Relaxed surfaces of TaScO4 (C2/m)

Miller indices refer to the conventional cell with roughly a = 12.9 Å, b = 3.9 Å, c = 6.8 Å, beta = 108.0°. A slab's termination, or an adsorbate's site, needn't be the most stable one. Unless it was free, the lattice is the bulk crystal's, which may come from another functional.

A (001) slab (16 O, 4 Sc and 4 Ta atoms), relaxed in r2SCAN:
24
Lattice="3.8688 0 0 -1.9344 6.404 0 0 0 26.6243" pbc="T T F"
O 1.934 6.271 7.512
O 1.934 2.48 7.729
O 0 4.126 7.852
Sc 0 1.824 8.017
Ta 1.934 4.52 8.162
O 1.934 4.702 9.947
O 0 1.662 10.036
Ta 0 1.909 11.82
O 0 3.879 11.932
Sc 1.934 4.542 11.967
O 1.934 2.201 12.279
O 0 0.107 12.501
O 1.934 4.322 14.124
O 0 2.227 14.346
O 1.934 0.55 14.692
Sc 1.934 6.29 14.657
Ta 1.934 2.52 14.804
O 1.934 2.767 16.589
O 1.934 6.131 16.677
Ta 1.934 6.312 18.462
Sc 1.934 2.604 18.607
O 1.934 0.302 18.773
O 0 1.949 18.895
O 1.934 4.562 19.113
